Relaxed surfaces of Li11Ti24N36 (Cmm2)

Miller indices refer to the conventional cell with roughly a = 17.9 Å, b = 8.2 Å, c = 9.1 Å. A slab's termination, or an adsorbate's site, needn't be the most stable one. Unless it was free, the lattice is the bulk crystal's, which may come from another functional.

A (201) slab (22 Li, 72 N and 48 Ti atoms), relaxed in r2SCAN with the first 47 atoms held:
142
Lattice="8.2164 0 0 -4.1082 12.7776 0 0 0 26.4612" pbc="T T F"
N 0 4.261 12.13
N 4.108 4.289 12.138
N 0 0.16 12.236
Ti 4.108 2.311 12.217
N 2.173 6.528 12.231
Li 4.108 6.536 12.239
N 6.044 6.528 12.231
N -2.009 10.641 12.152
N 2.009 10.641 12.152
N 4.108 0.145 12.252
Li 2.054 0.221 12.31
Li 6.162 0.221 12.31
Ti 0 2.31 12.263
Ti 2.059 4.497 12.291
Ti 6.157 4.497 12.291
Ti -2.065 8.61 12.252
Ti 2.065 8.61 12.252
Ti 4.108 10.788 12.312
Ti 0 11.04 12.275
N 2.058 2.406 12.386
N 6.158 2.406 12.386
N 4.108 8.796 12.37
N 0 8.048 12.725
N 0 7.064 13.736
N 0 2.245 14.281
N 4.108 2.247 14.28
Li 0 4.351 14.304
Ti -2.065 6.607 14.312
Ti 2.065 6.607 14.312
N -2.082 8.648 14.293
N 2.082 8.648 14.293
Ti 0 0.185 14.403
Ti 4.108 0.231 14.4
Ti 2.054 2.367 14.399
Ti 6.162 2.367 14.399
N 2.024 4.508 14.38
Li 4.108 4.496 14.383
N 6.192 4.508 14.38
Ti 4.108 8.787 14.429
Li -2.054 10.881 14.379
N 0 10.885 14.369
Li 2.054 10.881 14.379
N 4.108 10.89 14.381
N 2.05 0.356 14.493
N 6.167 0.356 14.493
N 4.108 6.73 14.494
Ti 0 8.929 14.567
N 2.055 2.027 7.815
N 6.162 2.027 7.815
N 0 8.432 7.826
N 4.108 8.445 7.848
Li 2.053 4.276 7.976
Li 6.163 4.276 7.976
Ti 0 6.468 8.04
Li 4.108 10.633 8.007
Li 0 10.655 7.988
Ti 2.006 0.117 8.071
Ti 6.21 0.117 8.071
N 0 0.157 8.085
N 4.108 0.154 8.12
Ti 0 2.289 8.141
Ti 4.108 2.28 8.112
N 4.108 4.223 8.124
N 0 4.252 8.102
N -2.058 6.561 8.073
N 2.058 6.561 8.073
Ti 4.108 6.55 8.061
Ti -2.032 8.659 8.131
Ti 2.032 8.659 8.131
N -2.051 10.63 8.138
N 2.051 10.63 8.138
N 0 6.404 9.923
N 2.045 0.035 9.987
N 6.172 0.035 9.987
Ti 4.108 4.349 10.043
N 4.108 6.425 9.967
Li 0 8.51 9.995
Ti 4.108 0.135 10.064
Li 2.048 2.235 10.137
N 4.108 2.241 10.095
Li 6.169 2.235 10.137
N 0 2.262 10.089
Ti 0 4.344 10.08
N -2.016 8.624 10.114
N 2.016 8.624 10.114
Li 4.108 8.618 10.124
Ti -2.04 10.712 10.076
Ti 2.04 10.712 10.076
Ti 0 0.096 10.223
Ti -2.043 6.491 10.162
Ti 2.043 6.491 10.162
N 2.054 4.531 10.274
N 6.163 4.531 10.274
N 0 10.909 10.299
N 4.108 10.898 10.3
N 4.108 0.109 16.339
N -1.992 6.541 16.328
N 1.992 6.541 16.328
N 0 0.123 16.377
Li 0 2.397 16.541
Li 4.108 2.428 16.502
Ti 2.016 4.554 16.493
Ti 6.2 4.554 16.493
Li -2.059 8.793 16.526
Li 2.059 8.793 16.526
Ti 4.108 10.933 16.521
Ti 2.06 0.324 16.61
Ti 6.156 0.324 16.61
N 2.08 2.395 16.57
N 6.136 2.395 16.57
N 4.108 4.658 16.644
Ti 4.108 6.714 16.57
N 0 8.792 16.584
N 4.108 8.798 16.578
Ti 0 10.97 16.576
N 0 4.609 16.666
N -2.057 11.013 16.694
N 2.057 11.013 16.694
Ti 0 6.725 16.767
N 2.021 0.386 18.52
N 6.195 0.386 18.52
Ti 2.151 2.348 18.532
Ti 6.065 2.348 18.532
N 2.049 4.486 18.54
N 6.167 4.486 18.54
N 4.108 6.792 18.517
Ti 4.108 8.786 18.548
N 0 10.831 18.525
N 4.108 10.878 18.543
Ti 0 4.411 18.623
Ti 4.108 4.594 18.554
N 0 6.814 18.562
Ti 0 8.845 18.612
Ti -2.065 10.984 18.602
Ti 2.065 10.984 18.602
Li 0 0.451 18.685
Li -2.06 6.788 18.734
Li 2.06 6.788 18.734
N 0 2.587 18.847
N 4.108 2.684 18.835
N -2.054 9.031 18.915
N 2.054 9.031 18.915
